Relaxed structures from a DFT study of F on O's site in amorphous InGaZnO4 (cooled at 270 K/ps)

They can include metastable forms and reference structures, such as a clean host or a free molecule. Learned potentials proposed many of the starting structures, and made any amorphous part.

A periodic cell (FGa24In24O95Zn24, charge +1), relaxed in r2SCAN:
168
Lattice="12.9061 0 0 0 12.9061 0 0 0 12.9061" pbc="T T T"
Zn 2.808 3.115 0.166
O 2.564 7.244 0.18
Zn 5.559 3.082 0.347
Zn 6.274 7.223 0.392
O 4.218 1.627 0.578
Ga 10.643 10.375 0.734
O 6.274 12.202 0.685
O 10.063 4.21 0.828
O 11.288 12.055 0.889
O 12.135 6.062 0.991
O 7.353 2.78 1.102
In 1.264 5.976 1.173
O 8.856 10.358 1.226
Zn 10.451 2.303 1.3
In 8.023 4.728 1.507
O 11.573 8.999 1.452
Zn 0.8 2.209 1.65
O 1.548 10.058 1.595
In 3.224 8.559 1.674
O 1.807 4.04 1.802
O 5.026 7.46 1.779
O 9.503 0.82 2.171
O 3.998 12.222 2.163
Zn 11.007 5.244 2.326
O 8.168 7.505 2.304
Ga 4.162 1.274 2.437
Zn 7.691 1.32 2.396
O 12.02 1.724 2.405
In 1.903 12.034 2.434
Ga 8.214 9.302 2.575
Zn 5.931 11.861 2.623
Ga 11.149 12.897 2.627
O 2.19 1.244 2.678
O 1.515 7.493 2.808
In 0.109 9.102 2.97
O 6.545 10.055 2.956
O 4.305 3.063 3.072
O 12.705 11.684 3.099
O 6.564 5.217 3.182
O 5.917 0.824 3.265
O 9.195 5.003 3.282
Ga 5.116 6.426 3.281
Ga 2.823 4.13 3.408
O 12.201 4.837 3.779
O 3.731 8.923 3.753
Zn 5.957 3.487 3.943
O 3.527 5.797 3.916
Ga 7.859 6.563 3.877
O 11.669 7.685 3.903
O 7.74 2.508 4.034
O 9.415 9.801 3.952
Ga 5.501 9.169 4.194
O 6.181 7.467 4.456
Ga 9.051 3.651 4.625
O 2.097 12.201 4.555
O 10.61 12.45 4.584
Zn 1.996 1.419 4.728
O 1.762 3.357 4.651
Ga 10.279 8.411 4.838
O 7.566 12.235 4.842
In 12.554 3.097 4.869
Ga 12.361 6.277 4.868
In 2.448 7.677 4.888
O 0.848 9.291 5.037
Ga 9.173 11.332 5.029
O 10.531 2.738 5.13
O 9.045 7.112 5.15
In 12.852 12.159 5.116
Ga 6.862 1.15 5.212
O 0.152 1.215 5.678
O 5.34 10.273 5.673
O 5.803 2.77 5.762
O 1.074 6.335 5.775
Zn 10.106 1.058 5.897
In 3.639 12.082 5.883
O 8.389 4.616 6.052
O 5.496 0.1 6.216
O 11.054 9.182 6.347
O 11.327 6.175 6.401
Ga 6.697 11.407 6.412
O 2.766 1.144 6.582
O 8.171 1.417 6.582
Ga 12.888 9.633 6.626
O 8.446 10.571 6.596
Ga 9.521 5.921 6.689
Zn 4.483 1.928 6.797
O 0.216 3.638 6.917
Zn 6.718 3.977 6.997
O 3.264 7.871 6.968
O 12.789 11.424 7.027
Ga 1.291 5.096 7.137
O 5.831 5.665 7.117
O 2.907 10.837 7.269
O 10.168 12.805 7.485
In 4.535 9.532 7.607
O 2.982 4.725 7.682
O 8.868 7.312 7.741
In 1.155 1.787 7.838
Zn 7.059 6.856 7.836
Zn 11.994 7.135 7.943
In 9.604 9.337 7.909
O 5.968 10.977 8.119
Ga 8.682 0.717 8.211
In 4.248 6.352 8.228
O 0.41 8.772 8.224
Zn 11.799 3.895 8.425
O 10.041 4.852 8.438
O 0.186 5.647 8.623
O 5.625 8.044 8.61
O 12.135 1.879 8.683
O 4.431 2.289 8.671
Zn 2.233 8.435 8.679
In 11.874 12.596 8.667
O 7.089 3.532 8.897
Zn 2.346 11.388 9.019
Ga 8.892 3.645 9.222
Ga 3.42 3.7 9.21
O 10.919 8.041 9.226
O 7.262 0.166 9.266
O 10.936 10.747 9.284
O 1.214 12.871 9.274
O 9.437 1.925 9.375
O 1.793 2.976 9.588
O 3.336 9.81 9.599
O 8.45 9.504 9.678
In 5.97 1.708 9.837
Zn 9.566 6.702 9.763
O 2.74 6.922 9.812
Ga 6.079 11.691 9.781
O 7.583 6.468 9.912
O 4.59 4.933 10.04
In 12.353 9.404 10.182
In 6.812 8.36 10.371
Zn 11.063 1.974 10.492
In 0.849 6.254 10.464
Ga 9.657 10.482 10.619
O 4.937 12.841 10.722
In 6.687 4.823 10.835
O 11.758 0.146 10.873
O 11.737 3.837 10.852
O 6.115 10.317 11.029
O 8.825 4.079 11.055
Zn 0.7 3.376 11.17
Zn 4.208 9.242 11.206
O 0.81 10.724 11.175
In 0.858 0.17 11.401
O 0.111 7.876 11.418
O 6.45 2.763 11.498
O 10.274 6.399 11.585
O 5.191 7.579 11.594
O 8.898 11.815 11.572
In 3.678 6.046 11.742
Ga 10.406 4.612 11.919
O 1.591 4.998 11.901
O 10.731 9.617 11.891
Zn 8.239 2.429 12.185
O 10.028 1.847 12.316
Zn 10.354 12.884 12.321
O 1.151 2.054 12.538
F 7.561 8.635 12.496
Ga 1.825 10.479 12.669
In 7.415 10.842 12.676
O 7.001 5.529 12.84
In 11.412 7.635 12.752
O 3.627 10.046 12.841
In 4.34 12.476 12.8
O 4.209 4.388 12.886
O 2.131 12.337 12.901

A periodic cell (FGa24In24O95Zn24, charge +1), relaxed in HSE06:
168
Lattice="12.9061 0 0 0 12.9061 0 0 0 12.9061" pbc="T T T"
Zn 2.814 3.113 0.167
O 2.563 7.206 0.183
Zn 5.566 3.101 0.33
Zn 6.263 7.209 0.381
O 4.233 1.643 0.59
Ga 10.627 10.35 0.737
O 6.245 12.163 0.664
O 10.064 4.212 0.815
O 11.259 12.027 0.892
O 12.151 6.069 1
O 7.357 2.79 1.099
In 1.269 5.955 1.164
O 8.84 10.332 1.221
Zn 10.445 2.293 1.274
O 11.586 8.99 1.445
In 8.027 4.726 1.504
Zn 0.808 2.189 1.639
O 1.54 10.082 1.621
In 3.219 8.536 1.663
O 1.814 4.037 1.798
O 5.016 7.442 1.772
O 9.502 0.819 2.172
O 3.982 12.232 2.151
O 12.013 1.718 2.344
Zn 11.016 5.231 2.325
O 8.164 7.508 2.313
Ga 4.163 1.274 2.441
Zn 7.695 1.335 2.405
In 1.911 12.025 2.483
Ga 11.154 0.002 2.606
Ga 8.197 9.301 2.585
Zn 5.905 11.849 2.603
O 2.193 1.231 2.681
O 1.525 7.483 2.793
In 0.12 9.062 2.958
O 6.534 10.052 2.973
O 4.292 3.05 3.099
O 12.709 11.754 3.107
O 6.562 5.213 3.182
O 5.919 0.815 3.255
O 9.187 4.987 3.269
Ga 5.114 6.42 3.277
Ga 2.817 4.128 3.412
O 3.733 8.893 3.746
O 12.181 4.842 3.807
O 3.527 5.791 3.911
Ga 7.854 6.559 3.871
O 11.668 7.692 3.912
O 7.737 2.504 4.047
Zn 5.952 3.482 3.951
O 9.395 9.794 3.963
Ga 5.495 9.156 4.204
O 6.18 7.457 4.446
O 1.738 3.365 4.639
Ga 9.05 3.65 4.624
O 2.09 12.211 4.583
O 10.593 12.445 4.59
Zn 1.975 1.433 4.732
Ga 10.27 8.41 4.84
In 12.546 3.129 4.922
Ga 12.359 6.289 4.878
In 2.449 7.674 4.887
O 7.559 12.23 4.865
O 0.841 9.27 5.025
Ga 9.165 11.326 5.038
O 10.529 2.736 5.121
O 9.053 7.096 5.135
In 12.821 12.196 5.116
Ga 6.856 1.144 5.219
O 0.145 1.237 5.679
O 5.354 10.241 5.69
O 5.809 2.764 5.773
O 1.078 6.337 5.773
Zn 10.089 1.054 5.889
In 3.61 12.114 5.917
O 8.408 4.612 6.059
O 5.473 0.092 6.2
O 11.046 9.179 6.346
O 11.33 6.19 6.408
Ga 6.69 11.397 6.408
O 2.756 1.166 6.597
O 8.167 1.399 6.585
Ga 12.879 9.64 6.61
O 8.449 10.571 6.608
Ga 9.529 5.925 6.689
Zn 4.488 1.926 6.811
O 0.225 3.653 6.944
Zn 6.722 3.991 6.995
O 3.275 7.88 6.967
O 12.774 11.428 7.003
O 5.833 5.675 7.135
Ga 1.293 5.115 7.15
O 2.923 10.841 7.276
O 10.174 12.818 7.503
In 4.543 9.543 7.611
O 2.984 4.751 7.692
O 8.869 7.317 7.726
Zn 7.058 6.875 7.844
In 1.157 1.795 7.854
In 9.601 9.332 7.907
Zn 11.997 7.148 7.952
O 5.959 11.001 8.12
Ga 8.688 0.723 8.215
In 4.253 6.366 8.226
O 0.408 8.795 8.218
O 10.049 4.861 8.444
Zn 11.811 3.902 8.464
O 0.201 5.671 8.635
O 5.624 8.058 8.611
O 12.151 1.868 8.686
O 4.454 2.306 8.679
Zn 2.235 8.441 8.657
In 11.876 12.595 8.668
O 7.1 3.548 8.899
Zn 2.351 11.386 9.023
Ga 3.433 3.714 9.201
Ga 8.897 3.66 9.22
O 10.914 8.059 9.223
O 7.269 0.181 9.276
O 10.945 10.748 9.297
O 1.212 12.861 9.274
O 9.443 1.944 9.357
O 1.814 2.978 9.574
O 3.336 9.809 9.597
O 8.454 9.488 9.675
In 5.983 1.718 9.836
Zn 9.57 6.715 9.772
O 2.752 6.935 9.809
Ga 6.088 11.703 9.783
O 7.584 6.484 9.921
O 4.596 4.945 10.037
In 12.354 9.409 10.183
In 6.804 8.367 10.367
Zn 11.051 1.961 10.494
In 0.878 6.274 10.463
Ga 9.663 10.454 10.62
O 4.956 12.859 10.724
O 11.737 3.82 10.849
In 6.696 4.834 10.824
O 11.772 0.146 10.873
O 6.121 10.321 11.019
O 8.83 4.088 11.051
Zn 0.711 3.37 11.161
Zn 4.197 9.232 11.208
O 0.793 10.713 11.203
In 0.865 0.156 11.389
O 0.104 7.874 11.399
O 6.452 2.78 11.481
O 10.302 6.394 11.586
O 5.192 7.569 11.581
O 8.903 11.78 11.573
In 3.683 6.042 11.737
Ga 10.412 4.61 11.91
O 1.587 4.997 11.876
O 10.726 9.595 11.897
Zn 8.238 2.448 12.184
O 10.012 1.826 12.303
Zn 10.358 12.865 12.311
O 1.168 2.04 12.518
F 7.541 8.634 12.492
In 11.434 7.627 12.748
Ga 1.826 10.484 12.686
In 7.415 10.836 12.668
O 7 5.512 12.839
O 2.183 12.332 12.837
In 4.344 12.525 12.788
O 4.206 4.391 12.867
O 3.591 9.966 12.86

A periodic cell (FGa24In24O95Zn24, charge -1), relaxed in r2SCAN:
168
Lattice="12.9061 0 0 0 12.9061 0 0 0 12.9061" pbc="T T T"
O 4.153 4.43 0.002
O 2.119 12.293 0.013
Zn 2.825 3.093 0.149
O 2.53 7.247 0.197
Zn 6.245 7.264 0.349
Zn 5.532 3.158 0.386
O 4.238 1.608 0.566
O 6.215 12.037 0.633
Ga 10.692 10.464 0.695
O 11.32 12.174 0.845
O 10.04 4.332 0.934
O 7.328 2.84 1.118
O 12.143 6.167 1.098
In 1.26 5.945 1.16
O 8.905 10.52 1.204
Zn 10.598 2.495 1.404
O 11.562 9.049 1.438
In 8.027 4.783 1.488
Zn 0.848 2.203 1.648
O 1.528 10.036 1.639
In 3.226 8.545 1.677
O 1.815 4.025 1.818
O 5.032 7.47 1.784
O 9.627 1.011 2.2
O 4.01 12.203 2.177
Zn 7.755 1.372 2.349
O 8.225 7.548 2.31
Ga 4.209 1.249 2.417
Zn 10.963 5.37 2.392
In 1.914 12.027 2.432
Ga 8.243 9.369 2.462
Ga 11.201 0.068 2.631
O 12.126 1.826 2.584
Zn 5.963 11.824 2.554
O 2.234 1.234 2.688
O 1.532 7.455 2.832
In 0.087 8.999 2.945
O 6.588 10.056 2.995
O 4.333 3.045 3.066
O 12.711 11.795 3.071
O 5.983 0.801 3.198
O 6.562 5.225 3.165
O 9.163 5.052 3.346
Ga 5.115 6.416 3.268
Ga 2.842 4.105 3.412
O 12.176 4.815 3.786
O 3.735 8.909 3.76
Zn 5.987 3.489 3.929
O 3.541 5.772 3.923
Ga 7.862 6.596 3.868
O 11.619 7.631 3.903
O 9.435 9.812 3.919
O 7.759 2.502 4.04
Ga 5.516 9.157 4.183
O 6.172 7.451 4.454
Ga 9.05 3.665 4.646
O 2.095 12.162 4.553
O 10.607 12.457 4.591
Zn 2.019 1.398 4.724
O 1.772 3.342 4.657
In 12.543 3.025 4.776
Ga 10.244 8.415 4.834
Ga 12.326 6.236 4.891
In 2.444 7.662 4.89
O 7.589 12.239 4.856
O 0.804 9.279 5.015
Ga 9.182 11.313 5.029
In 12.848 12.143 5.106
Ga 6.881 1.142 5.199
O 10.519 2.736 5.163
O 9.004 7.14 5.184
O 0.177 1.192 5.674
O 5.806 2.761 5.746
O 1.062 6.312 5.737
O 5.319 10.251 5.667
Zn 10.084 1.052 5.917
In 3.651 12.035 5.862
O 8.367 4.601 6.078
O 5.491 0.089 6.165
O 11.282 6.148 6.409
O 11.035 9.147 6.361
Ga 6.691 11.378 6.388
O 2.775 1.107 6.575
O 8.153 1.418 6.613
Ga 12.869 9.619 6.621
O 8.428 10.524 6.574
Ga 9.473 5.924 6.711
Zn 4.497 1.891 6.781
O 0.193 3.612 6.887
Zn 6.708 3.949 7.026
O 3.218 7.838 6.987
O 12.753 11.408 7.017
Ga 1.304 5.053 7.077
O 5.821 5.635 7.177
O 2.886 10.81 7.246
O 10.127 12.757 7.477
O 2.993 4.674 7.626
In 4.492 9.492 7.632
In 1.132 1.753 7.795
O 8.836 7.295 7.768
Zn 7.031 6.84 7.919
Zn 11.978 7.162 7.913
In 9.585 9.315 7.944
O 5.906 10.988 8.074
Ga 8.675 0.7 8.236
O 0.368 8.801 8.237
In 4.209 6.327 8.255
Zn 11.817 3.985 8.405
O 9.99 4.836 8.472
O 0.216 5.699 8.503
O 12.124 1.798 8.611
O 4.457 2.268 8.647
O 5.582 8.018 8.653
In 11.821 12.527 8.683
Zn 2.15 8.337 8.759
O 7.098 3.475 8.916
Zn 2.292 11.329 8.99
Ga 3.417 3.666 9.171
O 10.897 7.977 9.245
O 7.254 0.128 9.283
Ga 8.889 3.595 9.276
O 1.178 12.807 9.288
O 9.504 1.892 9.38
O 10.821 10.729 9.359
O 1.795 2.933 9.554
O 3.258 9.754 9.597
O 8.428 9.437 9.657
Zn 9.579 6.615 9.824
O 2.596 6.79 9.82
Ga 6.029 11.65 9.757
In 5.958 1.678 9.87
O 4.548 4.913 10.025
O 7.579 6.432 9.952
In 12.248 9.371 10.237
Zn 11.227 2.026 10.376
In 6.82 8.361 10.447
In 0.623 6.075 10.476
O 11.941 4.104 10.577
Ga 9.466 10.52 10.737
O 4.9 12.829 10.699
O 11.732 0.137 10.873
In 6.652 4.811 10.855
O 6.045 10.298 10.983
O 8.82 3.911 11.141
Zn 0.723 3.29 11.179
Zn 4.245 9.295 11.202
O 0.729 10.679 11.244
In 0.824 0.093 11.419
O 0.039 7.791 11.405
O 6.306 2.821 11.497
O 10.32 6.201 11.614
O 5.123 7.559 11.572
In 3.586 6.055 11.701
Ga 10.494 4.357 11.944
O 1.545 4.958 11.946
O 10.706 9.584 11.9
Zn 8.125 2.307 12.189
O 8.584 0.512 12.258
O 10.891 2.41 12.34
Zn 10.453 0.388 12.396
In 7.79 11.469 12.446
O 1.198 2.003 12.542
F 7.604 8.481 12.472
Ga 1.787 10.429 12.7
In 11.323 7.599 12.751
In 4.335 12.425 12.783
O 6.915 5.515 12.855
O 3.582 10.01 12.853

A periodic cell (FGa24In24O95Zn24, charge -1), relaxed in HSE06:
168
Lattice="12.9061 0 0 0 12.9061 0 0 0 12.9061" pbc="T T T"
Zn 2.825 3.067 0.144
O 2.541 7.194 0.2
Zn 6.25 7.252 0.346
Zn 5.545 3.167 0.363
O 4.253 1.616 0.571
O 6.182 11.982 0.599
Ga 10.681 10.44 0.706
O 10.04 4.356 0.934
O 11.291 12.15 0.859
O 7.336 2.845 1.117
In 1.263 5.922 1.15
O 12.162 6.187 1.119
O 8.897 10.498 1.212
Zn 10.58 2.502 1.416
O 11.574 9.036 1.434
In 8.028 4.776 1.49
Zn 0.846 2.193 1.644
In 3.22 8.52 1.662
O 1.516 10.057 1.656
O 1.82 4.022 1.809
O 5.023 7.453 1.776
O 9.62 1.011 2.22
O 3.993 12.21 2.158
O 8.218 7.551 2.321
Ga 4.21 1.245 2.417
Zn 7.751 1.38 2.361
Zn 10.969 5.372 2.398
Ga 8.23 9.366 2.48
Zn 5.934 11.807 2.523
In 1.921 12.019 2.467
Ga 11.204 0.085 2.622
O 12.115 1.837 2.558
O 2.235 1.222 2.682
O 1.545 7.447 2.817
In 0.096 8.959 2.932
O 6.578 10.054 3.009
O 4.317 3.028 3.088
O 12.72 11.859 3.08
O 5.981 0.785 3.18
O 6.556 5.22 3.165
O 9.147 5.036 3.341
Ga 5.112 6.413 3.264
Ga 2.836 4.102 3.41
O 3.738 8.879 3.75
O 12.155 4.826 3.82
Zn 5.976 3.486 3.939
O 3.541 5.764 3.915
Ga 7.858 6.587 3.865
O 11.622 7.639 3.921
O 9.419 9.807 3.936
O 7.749 2.497 4.054
Ga 5.51 9.145 4.189
O 6.172 7.443 4.445
O 1.748 3.35 4.641
O 2.093 12.17 4.571
O 10.6 12.45 4.604
Zn 2.005 1.412 4.72
Ga 9.043 3.661 4.651
In 12.533 3.053 4.817
Ga 10.237 8.414 4.841
Ga 12.326 6.25 4.911
In 2.445 7.661 4.886
O 7.591 12.242 4.885
O 0.799 9.255 5.006
Ga 9.181 11.309 5.044
In 12.828 12.178 5.106
Ga 6.879 1.142 5.212
O 10.514 2.733 5.159
O 9.015 7.12 5.17
O 0.177 1.215 5.665
O 1.067 6.319 5.749
O 5.327 10.23 5.674
O 5.807 2.756 5.757
Zn 10.072 1.048 5.919
In 3.632 12.057 5.883
O 5.47 0.084 6.143
O 8.383 4.599 6.087
O 11.291 6.164 6.428
O 11.028 9.147 6.365
Ga 6.687 11.368 6.38
O 2.764 1.121 6.583
O 8.149 1.415 6.619
Ga 12.86 9.622 6.605
O 8.428 10.514 6.581
Ga 9.483 5.926 6.715
Zn 4.502 1.877 6.794
O 0.193 3.634 6.918
Zn 6.71 3.961 7.024
O 3.238 7.851 6.979
O 12.742 11.409 6.992
Ga 1.299 5.074 7.103
O 5.826 5.646 7.189
O 2.905 10.809 7.246
O 10.114 12.75 7.488
O 2.989 4.712 7.646
In 4.512 9.504 7.629
In 1.13 1.755 7.801
O 8.841 7.303 7.751
Zn 7.037 6.853 7.928
Zn 11.98 7.178 7.933
In 9.582 9.312 7.947
O 5.899 11.016 8.066
Ga 8.671 0.701 8.238
O 0.366 8.816 8.23
In 4.224 6.345 8.252
Zn 11.825 4.005 8.443
O 9.987 4.851 8.473
O 0.228 5.721 8.547
O 12.132 1.74 8.575
O 5.587 8.032 8.649
O 4.479 2.286 8.652
Zn 2.169 8.376 8.709
In 11.815 12.519 8.675
O 7.105 3.488 8.917
Zn 2.316 11.342 8.987
Ga 3.431 3.677 9.162
O 7.25 0.138 9.285
Ga 8.892 3.606 9.268
O 10.893 7.997 9.254
O 1.188 12.799 9.295
O 9.498 1.905 9.359
O 10.819 10.736 9.377
O 1.815 2.929 9.531
O 3.269 9.768 9.588
O 8.427 9.429 9.652
Zn 9.59 6.614 9.833
O 2.651 6.848 9.816
Ga 6.03 11.657 9.755
In 5.969 1.686 9.868
O 4.555 4.922 10.023
O 7.585 6.443 9.962
In 12.237 9.392 10.247
Zn 11.21 2.005 10.361
In 6.816 8.366 10.443
O 11.885 3.968 10.548
In 0.729 6.178 10.468
Ga 9.456 10.494 10.748
O 4.91 12.843 10.692
In 6.672 4.811 10.848
O 11.743 0.148 10.877
O 6.029 10.287 10.951
Zn 0.732 3.309 11.144
O 8.812 3.923 11.129
Zn 4.241 9.29 11.201
O 0.703 10.684 11.274
In 0.831 0.088 11.402
O 0.048 7.827 11.406
O 6.323 2.824 11.483
O 10.389 6.174 11.598
O 5.135 7.551 11.568
In 3.623 6.047 11.706
Ga 10.486 4.328 11.936
O 1.524 4.971 11.905
O 10.699 9.562 11.911
Zn 8.146 2.305 12.193
O 8.57 0.497 12.263
Zn 10.449 0.373 12.402
O 10.807 2.392 12.364
O 1.194 2.005 12.519
F 7.603 8.467 12.461
In 7.8 11.467 12.459
In 11.347 7.586 12.745
Ga 1.782 10.439 12.713
In 4.338 12.471 12.764
O 4.141 4.41 12.88
O 6.908 5.491 12.859
O 3.538 9.931 12.863
O 2.165 12.293 12.858
